Relaxed structures from a DFT study of these cases:
- MoCl5 adsorbed on a full inhibitor layer of (dimethylamino)dimethyl(octyl)silane (bound by SiMe2(nOct)(NMe2) + H* → SiC10H23* + C2H7N; 2.7 per nm²) on amorphous Al2O3 with 7.2 OH per nm²
- the reaction O-[C10H23Si]* + MoCl5 → O-MoCl4* + [C10H23Si]Cl at a full inhibitor layer of (dimethylamino)dimethyl(octyl)silane (bound by SiMe2(nOct)(NMe2) + H* → SiC10H23* + C2H7N; 2.7 per nm²) on amorphous Al2O3 with 7.2 OH per nm²
- the reaction O-H* + MoCl5 → O-MoCl4* + HCl at a full inhibitor layer of (dimethylamino)dimethyl(octyl)silane (bound by SiMe2(nOct)(NMe2) + H* → SiC10H23* + C2H7N; 2.7 per nm²) on amorphous Al2O3 with 7.2 OH per nm²
- MoCl5 adsorbed on a full inhibitor layer of (dimethylamino)dimethyl(octyl)silane (bound by SiMe2(nOct)(NMe2) + H* → SiC10H23* + C2H7N; 2.7 per nm²), less one molecule per cell, on amorphous Al2O3 with 7.2 OH per nm²
- the reaction MoCl5 → MoCl4* + Cl* at a full inhibitor layer of (dimethylamino)dimethyl(octyl)silane (bound by SiMe2(nOct)(NMe2) + H* → SiC10H23* + C2H7N; 2.7 per nm²), less one molecule per cell, on amorphous Al2O3 with 7.2 OH per nm²
- the reaction O-H* + MoCl5 → O-MoCl4* + HCl at a full inhibitor layer of (dimethylamino)dimethyl(octyl)silane (bound by SiMe2(nOct)(NMe2) + H* → SiC10H23* + C2H7N; 2.7 per nm²), less one molecule per cell, on amorphous Al2O3 with 7.2 OH per nm²
- the reaction O-[C10H23Si]* + MoCl5 → O-MoCl4* + [C10H23Si]Cl at a full inhibitor layer of (dimethylamino)dimethyl(octyl)silane (bound by SiMe2(nOct)(NMe2) + H* → SiC10H23* + C2H7N; 2.7 per nm²), less one molecule per cell, on amorphous Al2O3 with 7.2 OH per nm²

They can include metastable forms and reference structures, such as a clean host or a free molecule. Learned potentials proposed many of the starting structures, and made any amorphous part.

A slab (Al36C20H58O61Si2), relaxed in r2SCAN+rVV10 with the first 52 atoms held:
177
Lattice="10.3634 0 0 -0.0736 10.699 0 0 0 32.5" pbc="T T F"
H 0.559 4.656 6
H 9.607 0.713 6.199
H 5.632 10.403 6.731
O 0.467 5.129 6.829
O 9.748 10.666 6.761
H 9.216 6.821 7.071
O 5.081 10.394 7.52
H 5.85 3.325 7.611
H 1.074 0.032 7.696
O 8.667 6.339 7.703
O 9.895 2.857 7.856
O 7.309 9.059 7.923
O 7.394 1.112 8.008
O 5.21 2.731 8.013
O 2.407 3.369 8.13
Al 9.449 4.684 8.081
Al 1.776 5.05 8.104
O 2.843 6.349 8.106
Al 8.641 10.293 8.097
O 1.708 0.529 8.281
Al 1.059 2.227 8.485
Al 5.694 1.061 8.626
O 7.882 4.029 8.639
O 9.609 8.793 8.656
Al 8.473 2.212 8.85
Al 5.698 9.097 8.78
Al 8.071 7.672 8.858
O 3.776 9.044 9.201
Al 3.864 3.176 9.336
O 0.419 4.942 9.326
O 9.387 0.712 9.424
Al 3.141 7.388 9.432
O 4.031 1.361 9.509
O 6.329 7.542 9.528
Al 2.936 10.63 9.5
O 5.972 10.427 9.972
Al 6.879 4.149 10.114
O 0.801 2.328 10.245
O 5.134 4.168 10.174
Al 10.305 8.272 10.16
O 1.593 7.613 10.329
O 9.011 7.104 10.36
O 7.605 2.534 10.503
O 2.728 4.054 10.619
Al 0.226 0.58 10.739
O 4.096 6.629 10.674
Al 0.954 4.024 10.781
O 1.936 10.629 10.955
O 7.274 5.504 11.122
Al 5.875 6.843 11.183
O 9.971 9.604 11.252
Al 4.009 4.947 11.604
Al 5.884 10.12 11.643
Al 8.89 5.932 11.696
O 10.059 4.553 11.954
Al 8.011 1.815 12.089
Al 1.996 7.276 12.087
O 9.739 1.328 12.204
O 6.381 8.451 12.197
O 4.388 10.524 12.51
O 6.887 0.548 12.58
O 2.47 5.65 12.559
O 5.233 5.971 12.618
O 4.514 3.558 12.749
O 0.276 7.429 12.669
Al 2.548 10.39 12.698
Al 10.092 9.127 12.898
O 2.724 8.537 13.088
O 7.62 3.123 13.172
O 2.301 1.421 13.316
O 8.62 5.934 13.507
O 0.865 10.23 13.543
Al 0.385 1.211 13.707
Al 3.49 2.58 13.807
Al 6.001 3.324 13.77
Al 9.69 4.373 13.808
Al 7.074 8.519 13.879
Al 5.352 0.231 14.05
O 8.827 8.591 13.977
O 0.308 2.925 14.32
Al 2.273 5.356 14.302
Al 5.128 6.147 14.321
O 5.061 1.908 14.491
Al 9.962 7.058 14.45
H 1.253 3.253 14.644
O 0.555 5.53 14.551
O 2.626 3.736 14.765
O 3.488 6.575 14.849
O 6.515 7.135 14.787
O 6.63 9.997 14.803
O 9.376 0.945 14.91
O 6.032 4.708 14.894
O 3.874 9.991 14.922
Al 2.837 8.325 14.98
Al 7.621 5.603 15.06
O 0.971 8.062 15.22
O 8.648 4.134 15.326
Al 8.056 10.666 15.707
Al 9.156 2.515 15.853
H 3.853 10.134 15.881
O 8.858 6.691 15.967
H 0.747 8.467 16.07
O 7.607 1.584 16.392
H 9.363 6.175 16.609
O 3.038 8.487 16.736
H 8.468 8.626 16.816
O 8.617 9.572 16.892
H 5.726 6.795 17.117
H 7.071 1.762 17.167
O 10.176 2.622 17.197
H 4.223 5.89 17.166
H 2.969 3.243 17.28
H 2.03 4.71 17.497
H 5.873 9.568 17.465
H 5.517 3.981 17.661
C 4.878 6.533 17.767
C 2.321 3.773 17.981
H 7.056 4.766 17.961
Si 3.931 8.14 18.053
H 1.968 0.604 18.294
C 5.176 9.524 18.309
C 6.123 4.447 18.449
H 4.682 10.497 18.408
Si 0.809 2.78 18.458
H 9.246 5.109 18.485
H 2.91 4.027 18.866
C 5.393 5.701 18.943
C 1.31 1.074 19.033
H 0.446 5.711 19.018
H 0.431 0.43 19.133
H 4.698 2.197 19.143
H 7.187 2.692 19.119
H 8.525 7.571 19.151
H 5.782 9.374 19.209
C 9.915 5.174 19.357
C 6.445 3.401 19.515
H 2.159 7.144 19.481
H 4.552 5.414 19.583
H 6.072 6.288 19.575
C 2.832 8.003 19.556
H 2.217 8.901 19.665
C 10.294 3.757 19.799
H 1.834 1.087 19.991
C 5.235 2.613 20.006
H 10.013 7.936 19.997
H 9.391 3.227 20.122
C 9.033 7.46 20.118
H 8.403 10.133 20.294
H 6.939 3.876 20.371
C 9.236 5.988 20.45
H 6.306 0.806 20.452
H 4.525 3.285 20.503
H 3.419 7.885 20.472
H 3.858 0.299 20.571
H 0.577 3.815 20.685
H 8.271 5.531 20.697
C 5.606 1.482 20.957
H 7.16 7.981 21.038
C 8.226 8.179 21.201
H 9.919 1.395 21.27
H 0.276 9.692 21.279
C 8.474 9.681 21.292
C 4.4 0.686 21.44
H 9.84 5.919 21.363
H 6.149 1.888 21.82
H 5.336 9.508 21.833
C 9.82 10.031 21.922
H 7.685 10.141 21.897
H 3.706 1.36 21.956
C 10.036 0.822 22.19
H 8.464 7.733 22.175
C 4.696 10.225 22.354
H 0.65 1.069 22.611
H 3.809 9.689 22.698
H 9.272 1.167 22.891
H 9.921 9.478 22.863
H 5.242 10.572 23.235

A slab (Al36C20Cl5H58MoO61Si2, net moment 1 μB), relaxed in r2SCAN+rVV10 with the first 52 atoms held:
183
Lattice="10.3634 0 0 -0.0736 10.699 0 0 0 32.5" pbc="T T F"
H 0.559 4.656 6
H 9.607 0.713 6.199
H 5.632 10.403 6.731
O 0.467 5.129 6.829
O 9.748 10.666 6.761
H 9.216 6.821 7.071
O 5.081 10.394 7.52
H 5.85 3.325 7.611
H 1.074 0.032 7.696
O 8.667 6.339 7.703
O 9.895 2.857 7.856
O 7.309 9.059 7.923
O 7.394 1.112 8.008
O 5.21 2.731 8.013
O 2.407 3.369 8.13
Al 9.449 4.684 8.081
Al 1.776 5.05 8.104
O 2.843 6.349 8.106
Al 8.641 10.293 8.097
O 1.708 0.529 8.281
Al 1.059 2.227 8.485
Al 5.694 1.061 8.626
O 7.882 4.029 8.639
O 9.609 8.793 8.656
Al 8.473 2.212 8.85
Al 5.698 9.097 8.78
Al 8.071 7.672 8.858
O 3.776 9.044 9.201
Al 3.864 3.176 9.336
O 0.419 4.942 9.326
O 9.387 0.712 9.424
Al 3.141 7.388 9.432
O 4.031 1.361 9.509
O 6.329 7.542 9.528
Al 2.936 10.63 9.5
O 5.972 10.427 9.972
Al 6.879 4.149 10.114
O 0.801 2.328 10.245
O 5.134 4.168 10.174
Al 10.305 8.272 10.16
O 1.593 7.613 10.329
O 9.011 7.104 10.36
O 7.605 2.534 10.503
O 2.728 4.054 10.619
Al 0.226 0.58 10.739
O 4.096 6.629 10.674
Al 0.954 4.024 10.781
O 1.936 10.629 10.955
O 7.274 5.504 11.122
Al 5.875 6.843 11.183
O 9.971 9.604 11.252
Al 4.009 4.947 11.604
Al 5.894 10.125 11.644
Al 8.885 5.933 11.696
O 10.043 4.548 11.942
Al 8.021 1.818 12.086
Al 1.995 7.274 12.088
O 9.745 1.314 12.216
O 6.391 8.456 12.196
O 4.399 10.522 12.513
O 6.9 0.552 12.579
O 2.465 5.648 12.554
O 5.239 5.967 12.611
O 0.272 7.439 12.674
Al 2.557 10.38 12.698
O 4.524 3.559 12.755
Al 10.088 9.135 12.899
O 2.735 8.531 13.084
O 7.646 3.129 13.177
O 2.315 1.408 13.324
O 8.606 5.94 13.508
O 0.879 10.214 13.546
Al 0.408 1.197 13.713
Al 3.501 2.576 13.811
Al 6.018 3.327 13.774
Al 9.655 4.353 13.793
Al 7.081 8.52 13.876
O 8.834 8.62 14.001
Al 5.349 0.228 14.059
O 0.297 2.914 14.303
Al 2.259 5.356 14.303
Al 5.135 6.146 14.313
Al 9.974 7.044 14.444
O 5.079 1.908 14.489
O 0.534 5.504 14.511
H 1.257 3.256 14.609
O 2.6 3.725 14.742
O 3.498 6.556 14.834
O 6.503 7.149 14.784
O 6.656 10.015 14.807
O 6.041 4.712 14.897
O 3.881 9.982 14.924
O 9.432 0.917 14.96
Al 2.848 8.309 14.975
Al 7.625 5.607 15.081
O 1 8.003 15.234
O 8.655 4.134 15.343
Al 8.126 0.008 15.711
Al 9.261 2.543 15.884
O 8.822 6.755 15.933
H 3.844 10.168 15.876
H 0.934 8.062 16.204
O 7.713 1.603 16.467
H 2.613 1.502 16.566
H 8.416 8.549 16.648
H 9.277 6.461 16.738
O 3.032 8.417 16.73
H 1.161 5.411 16.931
H 2.851 4.899 17.027
H 4.728 6.164 17.012
O 8.42 9.477 16.957
O 0.022 2.719 17.147
H 5.898 9.754 17.182
H 7.305 1.709 17.333
H 3.726 2.614 17.369
C 2.813 2.028 17.506
H 6.147 7.069 17.518
C 1.898 4.905 17.557
H 4.608 0.053 17.737
C 5.142 6.76 17.834
Cl 0.653 10.486 17.772
Si 1.367 3.146 17.962
H 6.079 4.185 17.988
Si 4.055 8.31 17.993
C 5.129 9.857 17.95
H 3.003 1.281 18.278
H 2.025 5.51 18.456
Cl -0.017 7.437 18.456
H 7.267 5.203 18.797
C 6.277 4.742 18.917
Mo 9.338 9.536 18.947
H 5.639 10.039 18.898
C 5.248 5.86 19.066
H 5.339 2.085 19.183
H 4.265 5.429 19.284
Cl 8.293 0.816 19.398
H 9.416 4.054 19.426
C 3.168 8.281 19.629
Cl 7.561 8.307 19.671
H 2.506 9.145 19.723
C 0.947 3.079 19.786
H 2.563 7.386 19.78
H 4.212 3.236 19.864
H 0.336 5.135 19.908
H 0.572 2.079 20.041
C 5.173 2.741 20.048
H 5.514 6.448 19.952
C 6.284 3.78 20.107
C 10.269 4.149 20.112
H 7.248 3.268 20.177
H 4.048 0.247 20.349
H 1.843 3.242 20.396
H 3.893 8.338 20.447
Cl 0.053 9.668 20.929
H 6.187 4.363 21.032
H 8.206 5.561 20.966
H 2.969 1.427 21.056
C 3.906 0.886 21.227
C 5.055 1.885 21.303
H 5.998 1.349 21.472
C 9.735 4.169 21.541
H 9.118 3.281 21.723
H 9.609 6.295 21.698
C 8.929 5.44 21.782
H 4.915 2.537 22.174
H 0.207 4.117 22.249
H 6.676 6.857 22.391
H 6.795 9.404 22.442
H 2.853 10.03 22.386
C 3.769 0.02 22.47
H 8.889 8.091 22.573
H 4.597 10.126 22.639
C 8.178 5.493 23.105
H 7.527 4.614 23.178
C 7.34 6.762 23.261
H 3.61 0.636 23.359
C 8.17 8.035 23.394
C 7.328 9.301 23.391
H 7.941 10.195 23.521
H 8.888 5.417 23.939
H 6.686 6.671 24.135
H 6.582 9.287 24.191
H 8.763 7.98 24.314

A slab (Al36C20Cl5H58MoO61Si2, net moment 1 μB), relaxed in r2SCAN+rVV10 with the first 52 atoms held:
183
Lattice="10.3634 0 0 -0.0736 10.699 0 0 0 32.5" pbc="T T F"
H 0.559 4.656 6
H 9.607 0.713 6.199
H 5.632 10.403 6.731
O 0.467 5.129 6.829
O 9.748 10.666 6.761
H 9.216 6.821 7.071
O 5.081 10.394 7.52
H 5.85 3.325 7.611
H 1.074 0.032 7.696
O 8.667 6.339 7.703
O 9.895 2.857 7.856
O 7.309 9.059 7.923
O 7.394 1.112 8.008
O 5.21 2.731 8.013
O 2.407 3.369 8.13
Al 9.449 4.684 8.081
Al 1.776 5.05 8.104
O 2.843 6.349 8.106
Al 8.641 10.293 8.097
O 1.708 0.529 8.281
Al 1.059 2.227 8.485
Al 5.694 1.061 8.626
O 7.882 4.029 8.639
O 9.609 8.793 8.656
Al 8.473 2.212 8.85
Al 5.698 9.097 8.78
Al 8.071 7.672 8.858
O 3.776 9.044 9.201
Al 3.864 3.176 9.336
O 0.419 4.942 9.326
O 9.387 0.712 9.424
Al 3.141 7.388 9.432
O 4.031 1.361 9.509
O 6.329 7.542 9.528
Al 2.936 10.63 9.5
O 5.972 10.427 9.972
Al 6.879 4.149 10.114
O 0.801 2.328 10.245
O 5.134 4.168 10.174
Al 10.305 8.272 10.16
O 1.593 7.613 10.329
O 9.011 7.104 10.36
O 7.605 2.534 10.503
O 2.728 4.054 10.619
Al 0.226 0.58 10.739
O 4.096 6.629 10.674
Al 0.954 4.024 10.781
O 1.936 10.629 10.955
O 7.274 5.504 11.122
Al 5.875 6.843 11.183
O 9.971 9.604 11.252
Al 4.009 4.947 11.604
Al 8.885 5.938 11.698
Al 5.896 10.121 11.651
O 10.053 4.561 11.95
Al 8.015 1.811 12.085
Al 1.988 7.277 12.092
O 9.748 1.338 12.19
O 6.382 8.443 12.202
O 4.394 10.509 12.531
O 6.929 0.516 12.588
O 2.471 5.652 12.554
O 5.238 5.976 12.623
O 0.266 7.44 12.675
Al 2.543 10.376 12.69
O 4.522 3.563 12.758
Al 10.084 9.138 12.9
O 2.725 8.532 13.096
O 7.609 3.11 13.168
O 2.316 1.413 13.302
O 8.605 5.958 13.508
O 0.865 10.238 13.536
Al 0.408 1.228 13.679
Al 3.497 2.576 13.801
Al 6.005 3.317 13.787
Al 9.698 4.384 13.802
Al 7.072 8.498 13.879
O 8.816 8.639 13.986
Al 5.299 0.198 14.093
O 0.321 2.932 14.3
Al 2.273 5.351 14.296
Al 5.124 6.136 14.327
O 5.055 1.89 14.487
O 0.56 5.529 14.527
Al 9.968 7.056 14.461
H 1.27 3.261 14.627
O 2.624 3.729 14.75
O 9.368 0.976 14.85
O 6.466 7.164 14.845
O 6.614 9.979 14.83
O 6.043 4.712 14.905
O 3.491 6.547 14.859
Al 2.847 8.298 14.998
O 3.888 9.932 14.977
Al 7.632 5.604 15.081
O 0.981 8.06 15.204
O 8.654 4.135 15.3
Al 8.078 0.08 15.585
Al 9.168 2.541 15.839
O 8.838 6.723 15.89
H 3.86 10.055 15.943
H 0.821 8.286 16.13
H 2.111 0.943 16.183
O 7.571 1.636 16.335
H 9.112 6.607 16.809
O 3.061 8.401 16.753
H 6.292 8.263 16.863
H 2.833 3.553 17.026
C 1.913 0.667 17.228
H 7.186 1.681 17.222
O 10.17 2.587 17.189
Cl 8.958 9.621 17.173
H 1.246 10.453 17.224
H 0.939 6.177 17.412
H 2.876 0.436 17.692
O 6.192 8.782 17.682
H 4.007 5.611 17.784
C 2.404 3.463 18.025
Si 1.105 2.141 18.059
H 0.3 7.682 18.126
C 1.077 6.915 18.209
Si 2.79 7.698 18.204
H 1.997 4.432 18.308
H 5.061 6.83 18.453
C 4.072 6.377 18.568
H 3.209 3.225 18.723
Cl 7.926 6.755 18.879
H 0.881 6.406 19.158
Mo 7.278 9.028 19.15
Cl 6.747 0.603 19.291
H 5.28 4.084 19.286
C 2.789 8.998 19.545
H 1.912 9.645 19.476
H 3.677 9.634 19.489
H 9.599 3.64 19.575
H 10.051 1.149 19.798
C 0.49 1.897 19.806
C 4.007 5.692 19.942
H 3.062 5.151 20.049
C 5.189 4.747 20.158
H 6.098 5.354 20.166
C 10.3 3.235 20.316
Cl 9.206 9.329 20.309
H 0.754 3.966 20.38
H 1.271 1.518 20.476
H 4.259 2.187 20.474
H 2.778 8.539 20.537
H 4.015 6.445 20.739
Cl 5.976 8.518 20.902
H 8.271 4.839 21.281
C 4.137 2.756 21.406
H 3.112 3.149 21.395
C 5.15 3.897 21.425
H 3.376 0.148 21.575
H 8.793 2.441 21.639
H 6.145 3.462 21.576
C 9.595 3.19 21.667
H 9.821 5.301 21.947
C 9.022 4.555 22.031
H 4.966 4.537 22.297
H 10.298 2.859 22.442
C 3.322 0.636 22.554
H 2.3 1.023 22.645
H 5.33 1.399 22.56
C 4.306 1.798 22.578
H 8.937 7.312 22.559
H 6.869 6.096 23.017
C 8.398 4.629 23.418
H 4.209 2.346 23.523
H 7.669 3.817 23.529
C 8.632 7.176 23.601
H 7.058 8.667 23.563
H 2.802 9.477 23.595
H 4.517 9.895 23.559
C 3.509 10.308 23.647
C 7.711 5.963 23.708
H 8.641 9.319 23.985
C 7.982 8.457 24.107
H 9.174 4.449 24.172
H 9.552 6.981 24.167
H 3.496 0.057 24.64
H 7.28 5.932 24.715
H 7.728 8.376 25.167

A slab (Al36C20Cl5H58MoO61Si2, net moment 1 μB), relaxed in r2SCAN+rVV10 with the first 52 atoms held:
183
Lattice="10.3634 0 0 -0.0736 10.699 0 0 0 32.5" pbc="T T F"
H 0.559 4.656 6
H 9.607 0.713 6.199
H 5.632 10.403 6.731
O 0.467 5.129 6.829
O 9.748 10.666 6.761
H 9.216 6.821 7.071
O 5.081 10.394 7.52
H 5.85 3.325 7.611
H 1.074 0.032 7.696
O 8.667 6.339 7.703
O 9.895 2.857 7.856
O 7.309 9.059 7.923
O 7.394 1.112 8.008
O 5.21 2.731 8.013
O 2.407 3.369 8.13
Al 9.449 4.684 8.081
Al 1.776 5.05 8.104
O 2.843 6.349 8.106
Al 8.641 10.293 8.097
O 1.708 0.529 8.281
Al 1.059 2.227 8.485
Al 5.694 1.061 8.626
O 7.882 4.029 8.639
O 9.609 8.793 8.656
Al 8.473 2.212 8.85
Al 5.698 9.097 8.78
Al 8.071 7.672 8.858
O 3.776 9.044 9.201
Al 3.864 3.176 9.336
O 0.419 4.942 9.326
O 9.387 0.712 9.424
Al 3.141 7.388 9.432
O 4.031 1.361 9.509
O 6.329 7.542 9.528
Al 2.936 10.63 9.5
O 5.972 10.427 9.972
Al 6.879 4.149 10.114
O 0.801 2.328 10.245
O 5.134 4.168 10.174
Al 10.305 8.272 10.16
O 1.593 7.613 10.329
O 9.011 7.104 10.36
O 7.605 2.534 10.503
O 2.728 4.054 10.619
Al 0.226 0.58 10.739
O 4.096 6.629 10.674
Al 0.954 4.024 10.781
O 1.936 10.629 10.955
O 7.274 5.504 11.122
Al 5.875 6.843 11.183
O 9.971 9.604 11.252
Al 4.009 4.947 11.604
Al 8.885 5.938 11.699
Al 5.901 10.123 11.654
O 10.052 4.559 11.951
Al 8.021 1.81 12.082
Al 1.984 7.276 12.092
O 9.755 1.343 12.189
O 6.377 8.439 12.2
O 4.396 10.504 12.538
O 6.953 0.506 12.577
O 2.467 5.651 12.552
O 5.236 5.974 12.623
O 0.261 7.439 12.675
Al 2.539 10.373 12.693
O 4.521 3.56 12.756
Al 10.078 9.138 12.9
O 2.722 8.529 13.097
O 7.609 3.108 13.167
O 2.315 1.409 13.306
O 8.602 5.955 13.509
O 0.86 10.236 13.537
Al 0.405 1.227 13.68
Al 3.494 2.575 13.799
Al 6.004 3.311 13.785
Al 9.695 4.38 13.804
Al 7.065 8.493 13.876
O 8.809 8.638 13.986
Al 5.271 0.188 14.112
O 0.321 2.93 14.305
Al 2.269 5.349 14.294
Al 5.12 6.131 14.327
O 5.051 1.886 14.487
O 0.556 5.527 14.527
Al 9.962 7.053 14.462
H 1.269 3.259 14.63
O 2.623 3.729 14.748
O 9.358 0.977 14.843
O 6.463 7.158 14.844
O 6.595 9.973 14.824
O 6.039 4.706 14.903
O 3.486 6.544 14.857
Al 2.838 8.292 15
O 3.857 9.94 14.984
Al 7.627 5.599 15.081
O 0.975 8.056 15.207
O 8.649 4.131 15.301
Al 8.065 0.079 15.569
Al 9.154 2.535 15.842
O 8.833 6.716 15.893
H 3.821 10.055 15.952
H 0.812 8.293 16.13
H 2.033 0.863 16.21
O 7.557 1.629 16.33
H 9.111 6.598 16.81
O 3.065 8.397 16.753
H 6.279 8.297 16.907
H 2.795 3.549 17.017
Cl 8.939 9.601 17.142
H 7.19 1.662 17.227
O 10.143 2.575 17.203
C 1.877 0.641 17.275
H 1.224 10.42 17.34
H 0.945 6.18 17.415
H 2.86 0.445 17.715
H 4.002 5.573 17.734
O 6.18 8.804 17.733
C 2.379 3.456 18.021
Si 1.078 2.137 18.075
C 1.101 6.909 18.219
H 0.333 7.686 18.151
Si 2.822 7.673 18.199
H 1.978 4.424 18.313
H 5.094 6.777 18.371
C 4.102 6.337 18.516
H 3.193 3.214 18.706
Cl 7.935 6.768 18.907
H 5.232 3.978 19.19
H 0.908 6.392 19.164
Mo 7.305 9.046 19.173
Cl 6.796 0.628 19.304
H 1.977 9.594 19.531
H 3.741 9.588 19.497
C 2.857 8.948 19.563
H 9.655 3.71 19.677
H 10.008 1.196 19.818
C 0.479 1.907 19.828
C 4.071 5.654 19.892
H 3.107 5.159 20.045
H 6.152 5.211 20.021
C 5.214 4.651 20.059
Cl 9.279 9.352 20.244
H 4.203 2.13 20.44
C -0.007 3.25 20.387
H 1.252 1.477 20.477
H 0.844 3.938 20.456
H 2.873 8.468 20.546
H 4.154 6.406 20.684
Cl 6.061 8.57 20.979
C 5.189 3.815 21.336
C 4.128 2.719 21.365
H 3.121 3.154 21.372
H 6.169 3.339 21.457
H 8.329 4.819 21.51
H 0.22 5.836 21.461
H 3.324 0.123 21.574
H 8.877 2.402 21.686
C 9.674 3.152 21.748
H 5.066 4.473 22.206
C 9.087 4.479 22.228
H 0.665 8.193 22.257
C 10.116 5.588 22.422
H 8.719 7.221 22.356
C 3.282 0.627 22.545
H 5.301 1.351 22.526
C 4.287 1.771 22.548
H 0.029 2.776 22.488
H 2.266 1.031 22.635
C 9.521 6.859 23.013
H 0.562 5.226 23.07
H 9.135 9.618 23.148
H 8.559 4.317 23.175
C 0.181 7.97 23.216
H 4.209 2.332 23.487
H 2.756 9.477 23.601
H 4.469 9.899 23.577
C 3.459 10.311 23.652
C 9.933 9.24 23.793
H 0.976 7.608 23.878
H 0.312 10.033 23.902
H 9.045 6.627 23.974
H 3.436 0.07 24.639
H 9.498 9.051 24.777

A slab (Al36C20H58O61Si2), relaxed in r2SCAN+rVV10 with the first 52 atoms held:
177
Lattice="10.3634 0 0 -0.0736 10.699 0 0 0 32.5" pbc="T T F"
H 0.559 4.656 6
H 9.607 0.713 6.199
H 5.632 10.403 6.731
O 0.467 5.129 6.829
O 9.748 10.666 6.761
H 9.216 6.821 7.071
O 5.081 10.394 7.52
H 5.85 3.325 7.611
H 1.074 0.032 7.696
O 8.667 6.339 7.703
O 9.895 2.857 7.856
O 7.309 9.059 7.923
O 7.394 1.112 8.008
O 5.21 2.731 8.013
O 2.407 3.369 8.13
Al 9.449 4.684 8.081
Al 1.776 5.05 8.104
O 2.843 6.349 8.106
Al 8.641 10.293 8.097
O 1.708 0.529 8.281
Al 1.059 2.227 8.485
Al 5.694 1.061 8.626
O 7.882 4.029 8.639
O 9.609 8.793 8.656
Al 8.473 2.212 8.85
Al 5.698 9.097 8.78
Al 8.071 7.672 8.858
O 3.776 9.044 9.201
Al 3.864 3.176 9.336
O 0.419 4.942 9.326
O 9.387 0.712 9.424
Al 3.141 7.388 9.432
O 4.031 1.361 9.509
O 6.329 7.542 9.528
Al 2.936 10.63 9.5
O 5.972 10.427 9.972
Al 6.879 4.149 10.114
O 0.801 2.328 10.245
O 5.134 4.168 10.174
Al 10.305 8.272 10.16
O 1.593 7.613 10.329
O 9.011 7.104 10.36
O 7.605 2.534 10.503
O 2.728 4.054 10.619
Al 0.226 0.58 10.739
O 4.096 6.629 10.674
Al 0.954 4.024 10.781
O 1.936 10.629 10.955
O 7.274 5.504 11.122
Al 5.875 6.843 11.183
O 9.971 9.604 11.252
Al 4.009 4.947 11.604
Al 5.886 10.123 11.647
Al 8.89 5.931 11.699
O 10.055 4.549 11.954
Al 8.016 1.815 12.087
Al 1.993 7.274 12.083
O 9.743 1.325 12.211
O 6.377 8.451 12.203
O 2.46 5.644 12.545
O 4.386 10.524 12.518
O 6.895 0.55 12.573
O 5.234 5.969 12.615
O 4.514 3.555 12.75
O 0.271 7.427 12.666
Al 2.544 10.39 12.695
Al 10.087 9.125 12.898
O 2.725 8.537 13.078
O 7.634 3.125 13.173
O 2.303 1.416 13.327
O 8.616 5.928 13.512
O 0.862 10.226 13.545
Al 0.383 1.206 13.717
Al 3.493 2.579 13.812
Al 6.008 3.318 13.763
Al 9.678 4.362 13.808
Al 7.07 8.518 13.888
O 8.826 8.589 13.982
Al 5.331 0.223 14.064
O 0.308 2.919 14.328
Al 2.267 5.347 14.285
Al 5.134 6.14 14.32
Al 9.964 7.054 14.449
O 5.065 1.907 14.492
O 0.552 5.525 14.541
H 1.252 3.25 14.649
O 2.626 3.736 14.769
O 3.484 6.561 14.818
O 6.515 7.132 14.799
O 6.623 10.005 14.799
O 9.383 0.94 14.938
O 6.042 4.702 14.883
O 3.868 9.981 14.939
Al 2.852 8.315 14.962
Al 7.625 5.598 15.073
O 0.981 8.063 15.215
O 8.654 4.127 15.341
Al 8.038 10.672 15.719
Al 9.184 2.52 15.886
H 3.89 10.048 15.909
O 8.87 6.687 15.969
H 0.74 8.528 16.029
O 7.636 1.588 16.439
H 1.482 0.151 16.551
H 9.39 6.174 16.601
O 3.153 8.422 16.712
H 8.391 8.599 16.788
H 4.287 5.426 16.926
O 8.524 9.544 16.906
H 3.117 2.648 17.009
H 7.117 1.771 17.225
O 10.223 2.67 17.229
H 5.422 6.748 17.158
H 1.345 5.914 17.267
H 6.031 3.905 17.468
C 1.231 0.187 17.619
C 4.638 6.159 17.661
H 0.249 10.294 17.762
H 7.203 5.134 17.921
C 2.651 2.828 17.98
Si 3.241 7.39 17.968
H 2.558 3.909 18.092
Si 1.001 1.964 18.151
C 1.589 6.513 18.152
H 1.98 10.405 18.151
C 6.406 4.487 18.32
H 0.791 7.25 18.303
H 3.331 2.468 18.757
C 5.272 5.387 18.819
H 5.633 1.934 18.917
H 7.918 3.082 18.948
H 1.573 5.838 19.01
H 4.51 4.777 19.313
C 7.007 3.54 19.356
C 3.633 8.308 19.546
H 4.628 8.755 19.481
H 5.663 6.074 19.578
C 6.045 2.445 19.801
H 9.931 4.026 19.763
H 2.918 9.104 19.765
C 0.475 2.076 19.946
H 9.907 1.513 20.088
H 7.446 0.856 20.189
H 7.335 4.108 20.234
H 5.179 2.895 20.298
H 1.223 4.064 20.322
H 5.033 0.049 20.42
C 0.28 3.518 20.426
H 3.637 7.626 20.401
H 1.223 1.572 20.572
C 6.663 1.406 20.726
H 0.497 6.22 20.979
H 0.732 8.747 21.101
C 5.624 0.429 21.26
H 6.816 9.374 21.388
H 7.165 1.908 21.562
H 8.693 5.189 21.626
H 8.991 7.644 21.849
H 4.92 0.973 21.9
C 10.15 3.63 21.868
H 9.369 2.878 22.029
C 0.185 6.174 22.027
C 6.15 9.959 22.027
H 9.273 10.213 21.991
C 9.591 5.005 22.23
C 0.465 8.71 22.163
H 0.555 0.177 22.429
C 9.923 7.51 22.411
H 5.374 9.287 22.401
H 0.604 3.366 22.551
H 1.099 6.011 22.614
C 10.177 10.025 22.575
H 1.405 8.573 22.709
H 6.736 10.304 22.883
H 9.255 4.996 23.273
H 9.634 7.487 23.469
H 9.889 10.004 23.629
